Relaxed surfaces of B5GeSi (C2)

Miller indices refer to the conventional cell with roughly a = 9.6 Å, b = 6.5 Å, c = 5.4 Å, beta = 115.4°. A slab's termination, or an adsorbate's site, needn't be the most stable one. Unless it was free, the lattice is the bulk crystal's, which may come from another functional.

A (100) slab (30 B, 6 Ge and 6 Si atoms), relaxed in r2SCAN+rVV10:
42
Lattice="5.48 0 0 0 6.4514 0 0 0 25.5559" pbc="T T F"
Ge 4.391 1.182 6.687
B 0.703 6.381 7.126
B 4.785 5.621 7.391
B 0.861 1.452 7.826
Si 1.833 3.193 7.836
B 0.766 4.925 8.026
B 1.85 6.322 8.416
B 3.581 6.381 8.49
B 4.505 1.429 8.913
B 4.611 4.91 8.928
Si 3.643 3.186 9.357
B 0.659 5.455 9.697
Ge 0.838 1.138 9.934
B 4.569 6.388 9.981
Ge 1.245 4.312 11.238
B 3.009 3.137 11.283
B 1.429 2.229 11.547
Si 3.948 6.433 11.947
B 2.918 1.692 12.346
B 3.027 4.665 12.284
B 0.236 3.116 12.785
B 3.97 3.116 12.771
B 1.288 1.692 13.21
B 1.179 4.665 13.272
Si 0.258 6.433 13.609
B 2.777 2.229 14.009
B 1.197 3.137 14.273
Ge 2.961 4.312 14.318
Ge 3.368 1.138 15.622
B 5.117 6.388 15.575
B 3.547 5.455 15.859
Si 0.563 3.186 16.198
B 5.181 1.429 16.643
B 5.075 4.91 16.628
B 2.356 6.322 17.14
B 0.625 6.381 17.066
B 3.44 4.925 17.53
B 3.345 1.452 17.73
Si 2.373 3.193 17.72
B 4.901 5.621 18.165
B 3.503 6.381 18.43
Ge 5.295 1.182 18.868

A (20-1) slab (30 B, 6 Ge and 6 Si atoms), relaxed in r2SCAN+rVV10 with the first 17 atoms held:
42
Lattice="6.3388 0 0 -3.0559 5.5536 0 0 0 26.6344" pbc="T T F"
Ge -0.638 2.857 11.075
B 1.554 2.933 11.255
B 0.532 4.567 11.425
Si -2.663 5.337 11.777
B 0.573 1.718 12.295
B 2.002 4.317 12.337
B -0.98 4.404 12.471
B 2.047 2.614 12.943
B -1.054 2.68 13.119
B 0.534 5.185 13.077
Si 3.677 1.589 13.638
B 1.462 4.017 13.989
B -0.463 4.125 14.16
Ge 0.528 2.168 14.339
Ge 2.781 4.583 15.38
B -1.366 4.658 15.559
B 0.668 0.739 15.73
B 4.264 1.234 7.109
B 2.925 2.054 7.293
B 3.336 0.148 7.934
Si 0.097 3.718 7.851
B 4.774 2.569 7.994
B 1.778 2.732 8.236
B 4.964 0.9 8.642
B 1.852 1.048 8.697
B 3.336 3.441 8.74
Si -2.786 5.419 9.229
B 4.388 2.323 9.672
B 2.436 2.403 9.867
Ge 3.429 0.454 10.035
Si 3.811 1.555 16.095
B 2.138 0.475 16.655
B 3.96 3.479 16.702
B 5.503 0.584 16.768
B -0.894 4.319 17.248
B 0.694 1.298 17.461
Si 0.766 3.299 17.526
B 2.452 4.345 17.462
B 1.847 0.203 18.367
B 5.874 0.264 18.428
Ge 3.897 1.11 18.783
Ge 4.013 3.885 18.948

A (201) slab (40 B, 8 Ge and 8 Si atoms), relaxed in r2SCAN+rVV10:
56
Lattice="6.4514 0 0 -3.2257 8.7106 0 0 0 23.2277" pbc="T T F"
Ge 2.173 5.367 6.849
B 4.192 4.974 6.912
B 4.621 3.395 7.093
B 1.848 3.355 7.404
B 3.319 2.39 7.494
B 0.068 7.957 7.474
Si 0.033 0.505 7.629
Si -0.016 2.802 7.712
Ge -1.069 6.24 7.855
B 3.334 0.818 8.109
B 3.291 4.006 8.084
B 1.062 6.626 8.109
B -1.456 8.376 8.058
B 1.535 8.356 8.182
B 4.216 0.304 9.715
B -1.445 7.245 9.738
B 1.515 7.316 9.705
B 0.07 3.113 9.821
B 0.098 6.206 9.787
Ge 2.116 0.621 9.909
Si 3.193 4.337 10.063
B 0.087 4.69 10.63
Si 3.24 6.69 10.563
B 4.993 3.671 10.659
B 0.06 7.742 10.658
Ge 5.316 1.609 10.752
B 1.487 3.584 10.831
B 0.948 1.906 10.906
B 0.948 4.312 12.321
B 1.487 2.634 12.396
Ge -1.135 4.61 12.476
B 0.087 1.528 12.598
B 4.993 2.547 12.569
B 3.286 7.187 12.57
Si 0.014 8.239 12.665
Si 3.193 1.882 13.165
Ge 2.116 5.597 13.318
B 0.098 0.013 13.441
B 0.07 3.106 13.406
B 4.216 5.914 13.513
B -1.711 7.613 13.523
B 1.78 7.684 13.49
B -1.691 6.573 15.046
B 3.291 2.212 15.143
B 3.334 5.4 15.119
B -2.164 8.303 15.119
B 1.77 6.553 15.169
Ge 2.157 8.689 15.373
Si -0.016 3.417 15.516
Si 0.033 5.714 15.599
B 3.319 3.828 15.734
B 1.848 2.863 15.823
B 3.294 6.972 15.754
B 4.621 2.824 16.135
B 4.192 1.245 16.316
Ge 2.173 0.852 16.379

A (10-1) slab (40 B, 8 Ge and 8 Si atoms), relaxed in r2SCAN+rVV10:
56
Lattice="6.4514 0 0 0 8.6666 0 0 0 23.4043" pbc="T T F"
Ge 5.411 7.301 7.028
B 1.408 0.571 7.111
B 6.44 1.553 7.146
B 0.927 7.668 7.113
B 5.017 0.607 7.242
B 3.281 4.596 7.533
Si 0.018 3.365 7.594
Si 3.204 1.124 7.766
Ge 2.095 6.274 7.853
B 4.285 5.927 8.096
B 0.056 0.214 8.223
B 1.75 4.185 8.172
B 4.767 4.219 8.246
B 3.307 3.114 8.297
B 3.316 6.396 9.619
B 4.771 5.324 9.728
B 4.236 3.637 9.824
B 1.772 5.356 9.774
B 0.081 0.471 9.899
Si 3.247 8.399 9.97
Ge 2.155 3.319 10.065
Ge 5.365 2.18 10.607
Si 0.041 5.831 10.681
B 3.322 5.05 10.8
B 4.999 0.176 10.867
B 0.982 1.898 10.851
B 1.517 0.246 10.957
B 0.082 7.821 11.065
B 0.082 2.456 12.34
B 1.517 1.365 12.448
B 4.999 1.435 12.537
B 3.322 5.228 12.604
B 0.982 8.38 12.553
Si 0.041 4.447 12.724
Ge 5.365 8.098 12.798
Ge 2.155 6.959 13.339
Si 3.247 1.878 13.434
B 0.081 1.14 13.505
B 1.772 4.921 13.631
B 4.236 6.641 13.58
B 4.771 4.954 13.677
B 3.316 3.882 13.785
B 3.307 7.163 15.108
B 0.056 1.397 15.181
B 1.75 6.093 15.232
B 4.767 6.059 15.158
B 4.285 4.351 15.308
Si 3.204 0.487 15.638
Ge 2.095 4.003 15.552
Si 0.018 6.912 15.81
B 3.281 5.682 15.872
B 5.017 1.004 16.162
B 6.44 0.058 16.259
B 1.408 1.04 16.293
B 0.927 2.61 16.292
Ge 5.411 2.977 16.377

A (001) slab (30 B, 6 Ge and 6 Si atoms), relaxed in r2SCAN+rVV10 with the first 14 atoms held:
42
Lattice="5.7619 0 0 -2.1503 5.3456 0 0 0 27.8264" pbc="T T F"
Ge -0.222 2.727 11.87
B 1.245 4.23 11.898
B 3.548 2.674 12.033
Ge 2.701 0.752 12.061
B 2.666 3.913 12.893
B 1.005 1.459 12.995
B 1.08 3.243 13.448
B 2.565 2.267 13.649
Si -2.039 5.287 13.968
Si -0.157 4.016 14.882
B 3.235 1.815 15.201
B 4.694 0.802 15.402
B 3.067 0.065 15.855
B 4.724 2.522 15.957
Ge 0.649 2.303 6.98
Ge 3.6 4.179 6.978
B 1.37 0.373 7.163
B 1.556 4.083 7.198
B 0.665 5.3 7.995
B -0.984 2.848 8.122
B -0.858 4.586 8.603
B 0.551 3.655 8.789
Si 3.851 1.341 9.023
Si 5.709 0.049 9.946
B 1.238 3.168 10.298
B 2.694 2.16 10.484
B 1.072 1.427 10.915
B 2.72 3.87 11.033
Ge 1.791 1.361 16.819
B 3.262 2.877 16.837
B -0.205 1.33 16.945
Ge 2.532 4.73 16.974
B 4.693 2.57 17.831
B 3.003 0.093 17.959
B 3.13 1.878 18.386
B 4.604 0.894 18.538
Si 0.016 3.9 18.994
B 5.601 0.174 19.703
Si 1.91 2.653 19.893
B 1.283 0.874 20.356
B 3.286 3.928 20.362
B -1.132 4.696 20.599

A (021) slab (40 B, 8 Ge and 8 Si atoms), relaxed in r2SCAN+rVV10 with the first 21 atoms held:
56
Lattice="6.3388 0 0 2.783 8.862 0 0 0 24.5841" pbc="T T F"
B 7.704 5.654 11.052
B 6.234 6.6 11.079
B 3.356 1.306 11.215
B 7.165 3.978 11.153
B 4.723 5.545 11.168
B 5.24 3.838 11.297
Si 2.904 8.833 11.408
Si 3.04 6.441 11.91
Ge 2.145 2.762 12.032
B 4.337 2.605 12.148
B 6.237 5.141 12.07
Ge 6.094 8.29 12.137
B 4.83 0.889 12.239
B 1.729 0.734 12.345
B 4.785 1.882 13.75
B 3.315 2.827 13.776
B 4.245 0.206 13.85
B 1.803 1.772 13.865
B 3.22 6.396 13.913
B 2.32 0.066 13.995
Si 6.323 5.061 14.106
B 9.062 8.822 7.679
B 6.558 5.243 8.374
B 1.37 0.53 8.51
B 6.303 1.478 8.487
B 4.917 0.477 8.561
B 3.642 7.76 8.592
B 8.23 7.696 8.756
Si 3.151 1.246 9.099
Ge 6.13 3.376 9.078
Si 2.98 3.614 9.069
Ge 5.021 6.379 9.105
B 6.357 0.125 9.533
B 7.301 6.418 9.48
B 7.726 4.713 9.551
B 4.518 4.436 9.808
Si 6.424 2.701 14.643
B 3.295 1.363 14.73
Ge 3.175 4.525 14.777
B 4.245 7.68 14.845
Ge 8.375 7.885 14.791
B 4.717 5.946 14.903
B 7.945 5.834 15.032
B 4.76 6.912 16.433
B 4.215 5.137 16.528
B 3.3 7.937 16.546
B 8.114 6.823 16.642
B 6.847 2.615 16.688
B 2.265 5.118 16.681
Si 3.427 1.331 16.757
Ge 5.007 3.215 17.074
B 3.299 6.381 17.183
Si 6.456 7.819 17.179
B 1.647 3.688 17.257
B 1.864 2.157 17.665
Ge 0.464 0.731 17.89

A (31-1) slab (80 B, 16 Ge and 16 Si atoms), relaxed in r2SCAN+rVV10 with the first 42 atoms held:
112
Lattice="8.4647 0 0 0.5444 12.666 0 0 0 25.2071" pbc="T T F"
B 2.14 3.296 10.868
B 2.412 9.629 10.868
B 3.185 4.767 10.992
B 3.457 11.1 10.992
Ge 7.64 0.144 11.073
B 3.199 1.782 11.063
Ge 7.913 6.477 11.073
B 3.471 8.115 11.063
B 4.96 2.155 11.291
B 5.232 8.488 11.291
Si 0.167 3.295 11.382
Ge 5.21 4.338 11.406
Si 0.439 9.628 11.382
Ge 5.482 10.671 11.406
B 3.511 3.24 11.976
B 3.783 9.573 11.976
Si 2.535 0.135 12.065
Si 2.808 6.468 12.065
B 6.092 1.202 12.223
B 6.364 7.535 12.223
B 6.46 5.604 12.316
B 6.732 11.937 12.316
B 7.888 1.717 12.384
B 8.16 8.05 12.384
B 8.174 4.945 12.501
B 8.446 11.278 12.501
B 0.6 0.037 12.604
B 0.872 6.37 12.604
B 5.688 0.221 13.695
B 5.96 6.554 13.695
B 6.733 1.692 13.819
B 7.005 8.025 13.819
Ge 2.996 3.403 13.9
B 7.019 5.04 13.89
Ge 3.268 9.736 13.9
B 7.291 11.373 13.89
B 0.315 5.413 14.117
B 0.587 11.746 14.117
Si 3.715 0.22 14.209
Ge 0.293 1.263 14.233
Si 3.987 6.553 14.209
Ge 0.565 7.596 14.233
B 8.95 12.558 7.503
Ge 4.099 3.24 7.963
Ge 4.353 9.517 7.967
B 7.393 12.626 8.145
B 8.206 7.782 8.221
B 7.863 1.353 8.261
B 7.05 6.659 8.307
Ge 1.697 7.311 8.325
B 8.396 11.186 8.334
Ge 1.441 0.977 8.553
B 8.398 4.717 8.584
B 1.485 5.269 8.617
B 1.619 11.575 8.646
Si 5.003 0.015 8.929
Si 5.262 6.397 8.953
Si 7.415 3.125 9.104
B 8.459 6.279 9.193
Si 7.729 9.488 9.184
B 8.74 12.594 9.296
B 2.691 2.381 9.45
B 2.613 4.257 9.395
B 2.898 8.649 9.433
B 2.836 10.545 9.367
B 4.368 4.715 9.527
B 4.616 11.038 9.52
B 4.365 1.757 9.665
B 5.487 3.149 9.707
B 4.607 8.112 9.688
B 5.755 9.506 9.698
B 7.081 0.157 14.808
B 7.351 6.49 14.772
Si 6.32 3.387 14.925
Si 6.624 9.717 14.895
B 1.431 4.466 15.037
B 1.704 10.789 15.05
B 1.501 2.554 15.132
B 1.811 8.86 15.16
B 3.515 11.318 15.237
B 3.207 1.857 15.323
B 3.245 4.981 15.255
B 3.534 8.2 15.349
B 4.364 3.341 15.495
B 4.677 9.666 15.471
B 1.026 3.509 16.531
B 2.062 4.986 16.64
B 1.318 9.815 16.557
B 2.333 11.299 16.646
B 2.024 1.959 16.703
Ge 6.931 6.637 16.664
B 2.373 8.285 16.739
Ge 7.062 0.365 16.811
B 3.829 2.299 16.935
B 4.191 8.65 16.993
Si 7.774 9.691 17.099
Ge 4.522 10.995 17.111
Si 7.568 3.709 17.2
Ge 4.198 4.678 17.201
Si 1.033 0.318 17.445
B 2.534 3.443 17.372
B 2.839 9.78 17.396
Si 1.324 6.684 17.494
B 6.454 2.198 17.667
B 5.041 1.398 17.812
B 5.375 7.697 17.836
B 6.932 11.295 17.904
B 5.512 6.001 18.131
B 5.834 12.431 18.12
B 7.031 8.105 18.17
B 7.067 5.354 18.312
B 8.105 6.76 18.449

A (20-1) slab (60 B, 12 Ge and 12 Si atoms), relaxed in r2SCAN+rVV10:
84
Lattice="6.4514 0 0 0 10.9135 0 0 0 27.8545" pbc="T T F"
Ge 5.869 4.257 7.056
Ge 2.034 3.074 7.821
B 4.385 2.942 8.318
B 6.329 6.103 8.264
B 3.341 1.478 8.398
B 6.342 7.765 8.522
Si 0.08 0.272 9.023
B 1.811 1.29 9.143
B 4.82 1.363 9.205
Si 3.204 5.876 9.193
B 1.346 6.656 9.185
B 5.021 6.692 9.273
B 0.039 9.265 9.326
B 3.305 3.899 9.473
B 3.359 0.379 9.755
B 5.072 8.419 9.848
B 1.447 8.361 9.863
B 1.782 3.028 10.015
B 0.043 5.721 9.975
B 4.789 3.004 10.054
Si 3.267 9.266 10.313
Si 0.052 3.847 10.668
B 4.26 1.547 10.886
B 1.024 6.989 10.877
B 0.127 8.744 11.04
B 3.329 3.225 11.093
Ge 2.18 1.395 11.25
Ge 5.412 6.923 11.333
Ge 5.381 0.703 12.331
Ge 2.159 6.135 12.278
B 0.134 9.776 12.447
B 3.325 4.274 12.496
B 4.229 6.001 12.649
B 1.012 0.562 12.66
Si 3.271 9.128 12.893
Si 0.047 3.679 13.068
B 1.8 4.525 13.531
B 5.027 9.939 13.471
B 1.559 10.065 13.53
B 4.75 4.603 13.558
B 0.109 1.762 13.735
B 3.313 7.214 13.671
B 0.109 9.151 14.12
B 3.313 3.699 14.183
B 1.559 0.848 14.324
B 4.75 6.31 14.296
B 1.8 6.389 14.324
B 5.027 0.975 14.384
Si 0.047 7.234 14.787
Si 3.271 1.786 14.962
B 4.229 4.912 15.206
B 1.012 10.351 15.194
B 0.134 1.137 15.408
B 3.325 6.64 15.359
Ge 5.381 10.21 15.523
Ge 2.159 4.778 15.577
Ge 5.412 3.99 16.521
Ge 2.18 9.518 16.604
B 0.127 2.169 16.814
B 3.329 7.689 16.761
B 1.024 3.925 16.978
B 4.26 9.367 16.969
Si 0.052 7.067 17.186
Si 3.267 1.648 17.542
B 1.782 7.885 17.839
B 4.789 7.909 17.801
B 0.043 5.192 17.879
B 5.072 2.494 18.007
B 1.447 2.552 17.992
B 3.359 10.535 18.1
B 3.305 7.015 18.382
B 0.039 1.648 18.529
B 5.021 4.222 18.582
B 4.82 9.551 18.65
B 1.346 4.258 18.67
Si 3.204 5.038 18.661
B 1.811 9.624 18.712
Si 0.08 10.641 18.832
B 6.342 3.148 19.332
B 4.385 7.972 19.537
B 3.341 9.435 19.456
B 6.329 4.811 19.59
Ge 2.034 7.84 20.034
Ge 5.869 6.656 20.798
